Relaxed surfaces of Bi4GeTe7 (P-3m1)

Miller indices refer to the conventional cell with roughly a = 4.4 Å, c = 24.9 Å. A slab's termination, or an adsorbate's site, needn't be the most stable one. Unless it was free, the lattice is the bulk crystal's, which may come from another functional.

A (0001) slab (8 Bi, 2 Ge and 14 Te atoms), relaxed in RPBE:
24
Lattice="4.2844 0 0 0 7.4209 0 0 0 37.9796" pbc="T T F"
Ge 0 7.308 4.063
Te 2.142 1.268 5.316
Te 0 4.917 5.361
Bi 2.142 6.142 7.356
Bi 0 2.421 7.807
Te 0 7.335 9.335
Te 2.142 3.796 9.414
Te 2.142 1.239 15.021
Te 0 4.95 15.023
Bi 0 2.478 16.83
Bi 2.142 6.189 16.832
Te 0 0 18.99
Te 2.142 3.71 18.99
Bi 2.142 1.233 21.149
Bi 0 4.942 21.148
Te 0 2.472 22.958
Te 2.142 6.182 22.957
Te 2.142 3.796 28.645
Te 0 7.335 28.565
Bi 2.142 1.289 30.173
Bi 0 4.99 30.623
Te 2.142 6.214 32.619
Te 0 2.442 32.664
Ge 2.142 3.823 33.917

A (0001) slab with C added as an adsorbate (16 Bi, 1 C, 4 Ge and 28 Te atoms), relaxed in RPBE with the first 42 atoms held:
49
Lattice="4.2844 7.4209 0 -4.2844 7.4209 0 0 0 37.9796" pbc="T T F"
Ge 0 7.308 2.813
Ge 0 14.729 2.813
Te 0 4.917 4.111
Te -2.142 8.689 4.066
Te 2.142 8.689 4.066
Te 0 12.338 4.111
Bi -2.142 6.142 6.106
Bi 2.142 6.142 6.106
Bi 0 2.421 6.557
Bi 0 9.842 6.557
Te 0 7.335 8.085
Te 0 14.756 8.085
Te -2.142 3.796 8.164
Te 2.142 3.796 8.164
Te 0 4.95 13.773
Te -2.142 8.66 13.771
Te 2.142 8.66 13.771
Te 0 12.37 13.773
Bi 0 2.478 15.58
Bi -2.142 6.189 15.582
Bi 2.142 6.189 15.582
Bi 0 9.899 15.58
Te 0 0 17.74
Te -2.142 3.71 17.74
Te 2.142 3.71 17.74
Te 0 7.421 17.74
Bi 0 4.942 19.898
Bi -2.142 8.654 19.899
Bi 2.142 8.654 19.899
Bi 0 12.363 19.898
Te 0 2.472 21.708
Te -2.142 6.182 21.707
Te 2.142 6.182 21.707
Te 0 9.892 21.708
Te 0 7.335 27.315
Te 0 14.756 27.315
Te -2.142 3.796 27.395
Te 2.142 3.796 27.395
Bi -2.142 8.71 28.923
Bi 2.142 8.71 28.923
Bi 0 4.99 29.373
Bi 0 12.41 29.373
Te -0.069 9.886 31.256
Te 0.181 2.56 31.415
Te -2.048 6.262 31.399
Te 2.04 6.181 31.561
C 1.11 4.316 32.473
Ge -0.854 4.43 33.136
Ge -1.23 11.562 33.112

A (0001) slab with C added as an adsorbate (16 Bi, 1 C, 4 Ge and 28 Te atoms), relaxed in RPBE with the first 42 atoms held:
49
Lattice="4.2844 7.4209 0 -4.2844 7.4209 0 0 0 37.9796" pbc="T T F"
Ge 0 7.308 2.813
Ge 0 14.729 2.813
Te 0 4.917 4.111
Te -2.142 8.689 4.066
Te 2.142 8.689 4.066
Te 0 12.338 4.111
Bi -2.142 6.142 6.106
Bi 2.142 6.142 6.106
Bi 0 2.421 6.557
Bi 0 9.842 6.557
Te 0 7.335 8.085
Te 0 14.756 8.085
Te -2.142 3.796 8.164
Te 2.142 3.796 8.164
Te 0 4.95 13.773
Te -2.142 8.66 13.771
Te 2.142 8.66 13.771
Te 0 12.37 13.773
Bi 0 2.478 15.58
Bi -2.142 6.189 15.582
Bi 2.142 6.189 15.582
Bi 0 9.899 15.58
Te 0 0 17.74
Te -2.142 3.71 17.74
Te 2.142 3.71 17.74
Te 0 7.421 17.74
Bi 0 4.942 19.898
Bi -2.142 8.654 19.899
Bi 2.142 8.654 19.899
Bi 0 12.363 19.898
Te 0 2.472 21.708
Te -2.142 6.182 21.707
Te 2.142 6.182 21.707
Te 0 9.892 21.708
Te 0 7.335 27.315
Te 0 14.756 27.315
Te -2.142 3.796 27.395
Te 2.142 3.796 27.395
Bi -2.142 8.71 28.923
Bi 2.142 8.71 28.923
Bi 0 4.99 29.373
Bi 0 12.41 29.373
Te -0.537 2.583 31.449
Te 2.189 6.059 31.383
Te -2.132 6.596 31.399
Te 0.08 9.201 31.698
C 1.748 10.583 31.822
Ge 1.055 12.053 32.792
Ge -1.527 11.276 32.88

A (0001) slab (16 Bi, 4 Ge and 28 Te atoms), relaxed in RPBE with the first 42 atoms held:
48
Lattice="4.2844 7.4209 0 -4.2844 7.4209 0 0 0 37.9796" pbc="T T F"
Ge 0 7.308 2.813
Ge 0 14.729 2.813
Te 0 4.917 4.111
Te -2.142 8.689 4.066
Te 2.142 8.689 4.066
Te 0 12.338 4.111
Bi -2.142 6.142 6.106
Bi 2.142 6.142 6.106
Bi 0 2.421 6.557
Bi 0 9.842 6.557
Te 0 7.335 8.085
Te 0 14.756 8.085
Te -2.142 3.796 8.164
Te 2.142 3.796 8.164
Te 0 4.95 13.773
Te -2.142 8.66 13.771
Te 2.142 8.66 13.771
Te 0 12.37 13.773
Bi 0 2.478 15.58
Bi -2.142 6.189 15.582
Bi 2.142 6.189 15.582
Bi 0 9.899 15.58
Te 0 0 17.74
Te -2.142 3.71 17.74
Te 2.142 3.71 17.74
Te 0 7.421 17.74
Bi 0 4.942 19.898
Bi -2.142 8.654 19.899
Bi 2.142 8.654 19.899
Bi 0 12.363 19.898
Te 0 2.472 21.708
Te -2.142 6.182 21.707
Te 2.142 6.182 21.707
Te 0 9.892 21.708
Te 0 7.335 27.315
Te 0 14.756 27.315
Te -2.142 3.796 27.395
Te 2.142 3.796 27.395
Bi -2.142 8.71 28.923
Bi 2.142 8.71 28.923
Bi 0 4.99 29.373
Bi 0 12.41 29.373
Te 0.061 9.833 31.176
Te -2.187 6.328 31.37
Te -0.036 2.548 31.522
Te 2.013 6.066 31.7
Ge -1.921 10.881 32.671
Ge -0.379 4.995 32.873

A (0001) slab with N added as an adsorbate (16 Bi, 4 Ge, 1 N and 28 Te atoms, net moment 1 μB), relaxed in RPBE with the first 42 atoms held:
49
Lattice="4.2844 7.4209 0 -4.2844 7.4209 0 0 0 37.9796" pbc="T T F"
Ge 0 7.308 2.813
Ge 0 14.729 2.813
Te 0 4.917 4.111
Te -2.142 8.689 4.066
Te 2.142 8.689 4.066
Te 0 12.338 4.111
Bi -2.142 6.142 6.106
Bi 2.142 6.142 6.106
Bi 0 2.421 6.557
Bi 0 9.842 6.557
Te 0 7.335 8.085
Te 0 14.756 8.085
Te -2.142 3.796 8.164
Te 2.142 3.796 8.164
Te 0 4.95 13.773
Te -2.142 8.66 13.771
Te 2.142 8.66 13.771
Te 0 12.37 13.773
Bi 0 2.478 15.58
Bi -2.142 6.189 15.582
Bi 2.142 6.189 15.582
Bi 0 9.899 15.58
Te 0 0 17.74
Te -2.142 3.71 17.74
Te 2.142 3.71 17.74
Te 0 7.421 17.74
Bi 0 4.942 19.898
Bi -2.142 8.654 19.899
Bi 2.142 8.654 19.899
Bi 0 12.363 19.898
Te 0 2.472 21.708
Te -2.142 6.182 21.707
Te 2.142 6.182 21.707
Te 0 9.892 21.708
Te 0 7.335 27.315
Te 0 14.756 27.315
Te -2.142 3.796 27.395
Te 2.142 3.796 27.395
Bi -2.142 8.71 28.923
Bi 2.142 8.71 28.923
Bi 0 4.99 29.373
Bi 0 12.41 29.373
N -2.138 5.911 30.301
Te 2.142 6.25 31.434
Te -0.015 2.486 31.461
Te 0.019 9.909 31.463
Te -2.13 5.982 32.301
Ge 2.144 3.861 32.705
Ge 2.145 10.747 33.093

A (0001) slab with N added as an adsorbate (16 Bi, 4 Ge, 1 N and 28 Te atoms), relaxed in RPBE with the first 42 atoms held:
49
Lattice="4.2844 7.4209 0 -4.2844 7.4209 0 0 0 37.9796" pbc="T T F"
Ge 0 7.308 2.813
Ge 0 14.729 2.813
Te 0 4.917 4.111
Te -2.142 8.689 4.066
Te 2.142 8.689 4.066
Te 0 12.338 4.111
Bi -2.142 6.142 6.106
Bi 2.142 6.142 6.106
Bi 0 2.421 6.557
Bi 0 9.842 6.557
Te 0 7.335 8.085
Te 0 14.756 8.085
Te -2.142 3.796 8.164
Te 2.142 3.796 8.164
Te 0 4.95 13.773
Te -2.142 8.66 13.771
Te 2.142 8.66 13.771
Te 0 12.37 13.773
Bi 0 2.478 15.58
Bi -2.142 6.189 15.582
Bi 2.142 6.189 15.582
Bi 0 9.899 15.58
Te 0 0 17.74
Te -2.142 3.71 17.74
Te 2.142 3.71 17.74
Te 0 7.421 17.74
Bi 0 4.942 19.898
Bi -2.142 8.654 19.899
Bi 2.142 8.654 19.899
Bi 0 12.363 19.898
Te 0 2.472 21.708
Te -2.142 6.182 21.707
Te 2.142 6.182 21.707
Te 0 9.892 21.708
Te 0 7.335 27.315
Te 0 14.756 27.315
Te -2.142 3.796 27.395
Te 2.142 3.796 27.395
Bi -2.142 8.71 28.923
Bi 2.142 8.71 28.923
Bi 0 4.99 29.373
Bi 0 12.41 29.373
N 0.009 2.737 30.103
Te -2.128 6.092 31.458
Te 2.13 6.096 31.454
Te -0.003 9.86 31.508
Te 0.007 2.505 32.091
Ge -1.918 11.322 32.988
Ge 1.925 11.312 32.984

A (0001) slab (16 Bi, 4 Ge and 28 Te atoms), relaxed in RPBE with the first 42 atoms held:
48
Lattice="4.2844 7.4209 0 -4.2844 7.4209 0 0 0 37.9796" pbc="T T F"
Ge 0 7.308 2.813
Ge 0 14.729 2.813
Te 0 4.917 4.111
Te -2.142 8.689 4.066
Te 2.142 8.689 4.066
Te 0 12.338 4.111
Bi -2.142 6.142 6.106
Bi 2.142 6.142 6.106
Bi 0 2.421 6.557
Bi 0 9.842 6.557
Te 0 7.335 8.085
Te 0 14.756 8.085
Te -2.142 3.796 8.164
Te 2.142 3.796 8.164
Te 0 4.95 13.773
Te -2.142 8.66 13.771
Te 2.142 8.66 13.771
Te 0 12.37 13.773
Bi 0 2.478 15.58
Bi -2.142 6.189 15.582
Bi 2.142 6.189 15.582
Bi 0 9.899 15.58
Te 0 0 17.74
Te -2.142 3.71 17.74
Te 2.142 3.71 17.74
Te 0 7.421 17.74
Bi 0 4.942 19.898
Bi -2.142 8.654 19.899
Bi 2.142 8.654 19.899
Bi 0 12.363 19.898
Te 0 2.472 21.708
Te -2.142 6.182 21.707
Te 2.142 6.182 21.707
Te 0 9.892 21.708
Te 0 7.335 27.315
Te 0 14.756 27.315
Te -2.142 3.796 27.395
Te 2.142 3.796 27.395
Bi -2.142 8.71 28.923
Bi 2.142 8.71 28.923
Bi 0 4.99 29.373
Bi 0 12.41 29.373
Te 0.009 2.428 31.395
Te -2.14 6.217 31.379
Te 2.143 6.221 31.375
Te 0.007 9.852 31.397
Ge -2.132 3.811 32.625
Ge 2.149 3.816 32.624

A (0001) slab (4 Bi, 1 Ge and 7 Te atoms), relaxed in r2SCAN+rVV10 with the first 6 atoms held:
12
Lattice="4.2844 0 0 -2.1422 3.7104 0 0 0 35.3411" pbc="T T F"
Ge 0 0 12.607
Te 2.142 1.237 14.214
Bi 0 2.474 16.261
Te 0 0 17.984
Te 2.142 1.237 20.622
Bi 0 2.474 22.35
Te 0 0 7.057
Bi 2.142 1.237 8.814
Te 0 2.474 10.932
Te 0 0 24.437
Bi 2.142 1.237 26.532
Te 0 2.474 28.289

A (0001) slab (8 Bi, 2 Ge and 14 Te atoms), relaxed in r2SCAN+rVV10 with the first 13 atoms held:
24
Lattice="4.2844 0 0 -2.1422 3.7104 0 0 0 58.8607" pbc="T T F"
Te 0 0 17.984
Te 2.142 1.237 20.622
Bi 0 2.474 22.35
Te 0 0 24.367
Bi 2.142 1.237 26.383
Te 0 2.474 28.111
Te 0 0 30.75
Bi 2.142 1.237 32.473
Te 0 2.474 34.519
Ge 0 0 36.126
Te 2.142 1.237 37.734
Bi 0 2.474 39.78
Te 0 0 41.503
Te 0 0 6.888
Bi 2.142 1.237 8.642
Te 0 2.474 10.763
Ge 0 0 12.419
Te 2.142 1.237 14.093
Bi 0 2.474 16.204
Te 2.142 1.237 44.598
Bi 0 2.474 46.366
Te 0 0 48.447
Bi 2.142 1.237 50.537
Te 0 2.474 52.294

A (0001) slab with H added as an adsorbate (16 Bi, 4 Ge, 1 H and 28 Te atoms, net moment 0.1 μB), relaxed in r2SCAN+D4 with the first 26 atoms held:
49
Lattice="4.3666 7.5632 0 -4.3666 7.5632 0 0 0 39.0732" pbc="T T F"
Ge 0 7.449 6.34
Ge 0 15.012 6.34
Te 0 5.079 7.59
Te -2.183 8.784 7.566
Te 2.183 8.784 7.566
Te 0 12.643 7.59
Bi -2.183 6.24 9.538
Bi 2.183 6.24 9.538
Bi 0 2.443 9.874
Bi 0 10.007 9.874
Te -2.183 3.8 11.435
Te 2.183 3.8 11.435
Te 0 7.507 11.387
Te 0 15.071 11.387
Te 0 5.043 14.512
Te -2.183 8.819 14.498
Te 2.183 8.819 14.498
Te 0 12.606 14.512
Bi 0 2.514 16.223
Bi -2.183 6.308 16.236
Bi 2.183 6.308 16.236
Bi 0 10.077 16.223
Te 0 0 18.29
Te -2.183 3.781 18.283
Te 2.183 3.781 18.283
Te 0 7.563 18.29
Bi -0.002 5.036 20.316
Bi -2.183 8.826 20.325
Bi 2.181 8.823 20.324
Bi 0.001 12.6 20.318
Te -0.001 2.52 22.043
Te -2.182 6.3 22.033
Te 2.183 6.302 22.037
Te -0.003 10.086 22.048
Te 2.125 3.739 25.239
Te -2.164 3.769 25.216
Te -0.006 7.529 25.243
Te 0.009 15.072 25.223
Bi 2.185 8.816 26.822
Bi -2.212 8.703 26.867
Bi -0.081 12.492 26.914
Bi 0.048 4.964 26.989
Te 2.222 6.204 28.999
Te 0.009 10.104 29.047
Te 0.006 2.564 29.069
Te -2.295 6.267 29.354
H -0.621 6.374 29.551
Ge 2.201 3.824 30.278
Ge 2.151 11.225 30.356

A (0001) slab (16 Bi, 4 Ge and 28 Te atoms), relaxed in r2SCAN+D4 with the first 26 atoms held:
48
Lattice="4.3666 7.5632 0 -4.3666 7.5632 0 0 0 39.0732" pbc="T T F"
Ge 0 7.449 6.34
Ge 0 15.012 6.34
Te 0 5.079 7.59
Te -2.183 8.784 7.566
Te 2.183 8.784 7.566
Te 0 12.643 7.59
Bi -2.183 6.24 9.538
Bi 2.183 6.24 9.538
Bi 0 2.443 9.874
Bi 0 10.007 9.874
Te -2.183 3.8 11.435
Te 2.183 3.8 11.435
Te 0 7.507 11.387
Te 0 15.071 11.387
Te 0 5.043 14.512
Te -2.183 8.819 14.498
Te 2.183 8.819 14.498
Te 0 12.606 14.512
Bi 0 2.514 16.223
Bi -2.183 6.308 16.236
Bi 2.183 6.308 16.236
Bi 0 10.077 16.223
Te 0 0 18.29
Te -2.183 3.781 18.283
Te 2.183 3.781 18.283
Te 0 7.563 18.29
Bi -0.001 5.039 20.326
Bi -2.183 8.83 20.345
Bi 2.183 8.831 20.346
Bi 0.001 12.602 20.326
Te -2.184 6.3 22.042
Te 2.183 6.3 22.041
Te 0 2.524 22.065
Te -0.001 10.088 22.065
Te -0.005 7.528 25.227
Te -0.005 15.091 25.227
Te -2.188 3.859 25.267
Te 2.181 3.857 25.267
Bi -2.187 8.9 26.767
Bi 2.179 8.903 26.76
Bi -0.004 5.107 27.109
Bi -0.004 12.674 27.116
Te -0.006 2.541 29.074
Te -2.186 6.269 29.071
Te 2.177 6.274 29.064
Te -0.005 10.102 29.073
Ge -2.186 3.885 30.271
Ge 2.179 3.886 30.264

A (0001) slab (8 Bi, 2 Ge and 14 Te atoms), relaxed in RPBE:
24
Lattice="4.3666 0 0 0 7.5632 0 0 0 39.0732" pbc="T T F"
Ge 0 7.433 4.7
Te 2.183 1.233 5.944
Te 0 5.039 5.981
Bi 2.183 6.241 7.962
Bi 0 2.44 8.375
Te 0 7.477 9.888
Te 2.183 3.819 9.955
Te 2.183 1.26 15.637
Te 0 5.043 15.639
Bi 0 2.524 17.408
Bi 2.183 6.306 17.411
Te 0 0 19.537
Te 2.183 3.781 19.537
Bi 2.183 1.258 21.666
Bi 0 5.039 21.662
Te 0 2.521 23.436
Te 2.183 6.302 23.434
Te 0 7.526 29.118
Te 2.183 3.867 29.185
Bi 2.183 1.342 30.698
Bi 0 5.104 31.111
Te 0 2.549 33.129
Te 2.183 6.306 33.092
Ge 2.183 3.912 34.373

A (0001) slab with C added as an adsorbate (16 Bi, 1 C, 4 Ge and 28 Te atoms), relaxed in RPBE with the first 42 atoms held:
49
Lattice="4.3666 7.5632 0 -4.3666 7.5632 0 0 0 39.0732" pbc="T T F"
Ge 0 7.433 3.45
Ge 0 14.996 3.45
Te 0 5.039 4.731
Te -2.183 8.796 4.694
Te 2.183 8.796 4.694
Te 0 12.602 4.731
Bi -2.183 6.241 6.712
Bi 2.183 6.241 6.712
Bi 0 2.44 7.125
Bi 0 10.003 7.125
Te 0 7.477 8.638
Te 0 15.041 8.638
Te -2.183 3.819 8.705
Te 2.183 3.819 8.705
Te 0 5.043 14.389
Te -2.183 8.823 14.387
Te 2.183 8.823 14.387
Te 0 12.606 14.389
Bi 0 2.524 16.158
Bi -2.183 6.306 16.161
Bi 2.183 6.306 16.161
Bi 0 10.087 16.158
Te 0 0 18.287
Te -2.183 3.781 18.287
Te 2.183 3.781 18.287
Te 0 7.564 18.287
Bi 0 5.039 20.412
Bi -2.183 8.821 20.416
Bi 2.183 8.821 20.416
Bi 0 12.602 20.412
Te 0 2.521 22.186
Te -2.183 6.302 22.184
Te 2.183 6.302 22.184
Te 0 10.085 22.186
Te -2.183 3.867 27.935
Te 2.183 3.867 27.935
Te 0 7.526 27.868
Te 0 15.089 27.868
Bi -2.183 8.905 29.448
Bi 2.183 8.905 29.448
Bi 0 5.104 29.861
Bi 0 12.667 29.861
Te -2.151 6.519 31.763
Te -0.45 2.579 31.941
Te 2.253 5.718 32.117
Te 0.322 10.389 32.212
C -1.586 11.301 32.66
Ge -2.035 4.306 33.392
Ge -2.451 9.8 33.424

A (0001) slab (16 Bi, 4 Ge and 28 Te atoms), relaxed in RPBE with the first 42 atoms held:
48
Lattice="4.3666 7.5632 0 -4.3666 7.5632 0 0 0 39.0732" pbc="T T F"
Ge 0 7.433 3.45
Ge 0 14.996 3.45
Te 0 5.039 4.731
Te -2.183 8.796 4.694
Te 2.183 8.796 4.694
Te 0 12.602 4.731
Bi -2.183 6.241 6.712
Bi 2.183 6.241 6.712
Bi 0 2.44 7.125
Bi 0 10.003 7.125
Te 0 7.477 8.638
Te 0 15.041 8.638
Te -2.183 3.819 8.705
Te 2.183 3.819 8.705
Te 0 5.043 14.389
Te -2.183 8.823 14.387
Te 2.183 8.823 14.387
Te 0 12.606 14.389
Bi 0 2.524 16.158
Bi -2.183 6.306 16.161
Bi 2.183 6.306 16.161
Bi 0 10.087 16.158
Te 0 0 18.287
Te -2.183 3.781 18.287
Te 2.183 3.781 18.287
Te 0 7.564 18.287
Bi 0 5.039 20.412
Bi -2.183 8.821 20.416
Bi 2.183 8.821 20.416
Bi 0 12.602 20.412
Te 0 2.521 22.186
Te -2.183 6.302 22.184
Te 2.183 6.302 22.184
Te 0 10.085 22.186
Te -2.183 3.867 27.935
Te 2.183 3.867 27.935
Te 0 7.526 27.868
Te 0 15.089 27.868
Bi -2.183 8.905 29.448
Bi 2.183 8.905 29.448
Bi 0 5.104 29.861
Bi 0 12.667 29.861
Te 0.001 2.536 31.871
Te -2.183 6.311 31.853
Te 2.183 6.311 31.853
Te 0 10.099 31.872
Ge -2.183 3.906 33.085
Ge 2.184 3.906 33.086

A (0001) slab with N added as an adsorbate (16 Bi, 4 Ge, 1 N and 28 Te atoms, net moment 1 μB), relaxed in RPBE with the first 42 atoms held:
49
Lattice="4.3666 7.5632 0 -4.3666 7.5632 0 0 0 39.0732" pbc="T T F"
Ge 0 7.433 3.45
Ge 0 14.996 3.45
Te 0 5.039 4.731
Te -2.183 8.796 4.694
Te 2.183 8.796 4.694
Te 0 12.602 4.731
Bi -2.183 6.241 6.712
Bi 2.183 6.241 6.712
Bi 0 2.44 7.125
Bi 0 10.003 7.125
Te 0 7.477 8.638
Te 0 15.041 8.638
Te -2.183 3.819 8.705
Te 2.183 3.819 8.705
Te 0 5.043 14.389
Te -2.183 8.823 14.387
Te 2.183 8.823 14.387
Te 0 12.606 14.389
Bi 0 2.524 16.158
Bi -2.183 6.306 16.161
Bi 2.183 6.306 16.161
Bi 0 10.087 16.158
Te 0 0 18.287
Te -2.183 3.781 18.287
Te 2.183 3.781 18.287
Te 0 7.564 18.287
Bi 0 5.039 20.412
Bi -2.183 8.821 20.416
Bi 2.183 8.821 20.416
Bi 0 12.602 20.412
Te 0 2.521 22.186
Te -2.183 6.302 22.184
Te 2.183 6.302 22.184
Te 0 10.085 22.186
Te -2.183 3.867 27.935
Te 2.183 3.867 27.935
Te 0 7.526 27.868
Te 0 15.089 27.868
Bi -2.183 8.905 29.448
Bi 2.183 8.905 29.448
Bi 0 5.104 29.861
Bi 0 12.667 29.861
N -2.182 6.007 30.792
Te -0.014 2.588 31.937
Te 2.183 6.345 31.912
Te 0.015 10.152 31.937
Te -2.182 6.06 32.79
Ge 2.184 3.955 33.168
Ge 2.184 10.959 33.552

A (0001) slab with N added as an adsorbate (16 Bi, 4 Ge, 1 N and 28 Te atoms), relaxed in RPBE with the first 42 atoms held:
49
Lattice="4.3666 7.5632 0 -4.3666 7.5632 0 0 0 39.0732" pbc="T T F"
Ge 0 7.433 3.45
Ge 0 14.996 3.45
Te 0 5.039 4.731
Te -2.183 8.796 4.694
Te 2.183 8.796 4.694
Te 0 12.602 4.731
Bi -2.183 6.241 6.712
Bi 2.183 6.241 6.712
Bi 0 2.44 7.125
Bi 0 10.003 7.125
Te 0 7.477 8.638
Te 0 15.041 8.638
Te -2.183 3.819 8.705
Te 2.183 3.819 8.705
Te 0 5.043 14.389
Te -2.183 8.823 14.387
Te 2.183 8.823 14.387
Te 0 12.606 14.389
Bi 0 2.524 16.158
Bi -2.183 6.306 16.161
Bi 2.183 6.306 16.161
Bi 0 10.087 16.158
Te 0 0 18.287
Te -2.183 3.781 18.287
Te 2.183 3.781 18.287
Te 0 7.564 18.287
Bi 0 5.039 20.412
Bi -2.183 8.821 20.416
Bi 2.183 8.821 20.416
Bi 0 12.602 20.412
Te 0 2.521 22.186
Te -2.183 6.302 22.184
Te 2.183 6.302 22.184
Te 0 10.085 22.186
Te -2.183 3.867 27.935
Te 2.183 3.867 27.935
Te 0 7.526 27.868
Te 0 15.089 27.868
Bi -2.183 8.905 29.448
Bi 2.183 8.905 29.448
Bi 0 5.104 29.861
Bi 0 12.667 29.861
N 0.01 2.837 30.614
Te -2.16 6.181 31.931
Te 2.162 6.193 31.925
Te -0.007 10.116 31.989
Te 0.006 2.611 32.599
Ge 1.97 11.545 33.453
Ge -1.965 11.567 33.461

A (0001) slab (4 Bi, 1 Ge and 7 Te atoms), relaxed in r2SCAN+rVV10 with the first 6 atoms held:
12
Lattice="4.3666 0 0 -2.1833 3.7816 0 0 0 36.0054" pbc="T T F"
Ge 0 0 12.685
Te 2.183 1.261 14.332
Bi 0 2.521 16.416
Te 0 0 18.141
Te 2.183 1.261 21.208
Bi 0 2.521 22.933
Te 0 0 7.252
Bi 2.183 1.261 8.968
Te 0 2.521 11.049
Te 0 0 24.981
Bi 2.183 1.261 27.037
Te 0 2.521 28.755

A (0001) slab (8 Bi, 2 Ge and 14 Te atoms), relaxed in r2SCAN+rVV10 with the first 13 atoms held:
24
Lattice="4.3666 0 0 -2.1833 3.7816 0 0 0 60.6185" pbc="T T F"
Te 0 0 18.141
Te 2.183 1.261 21.208
Bi 0 2.521 22.933
Te 0 0 24.992
Bi 2.183 1.261 27.05
Te 0 2.521 28.775
Te 0 0 31.843
Bi 2.183 1.261 33.568
Te 0 2.521 35.652
Ge 0 0 37.298
Te 2.183 1.261 38.945
Bi 0 2.521 41.029
Te 0 0 42.754
Te 0 0 7.262
Bi 2.183 1.261 8.979
Te 0 2.521 11.061
Ge 0 0 12.697
Te 2.183 1.261 14.342
Bi 0 2.521 16.416
Te 2.183 1.261 45.753
Bi 0 2.521 47.484
Te 0 0 49.531
Bi 2.183 1.261 51.588
Te 0 2.521 53.305
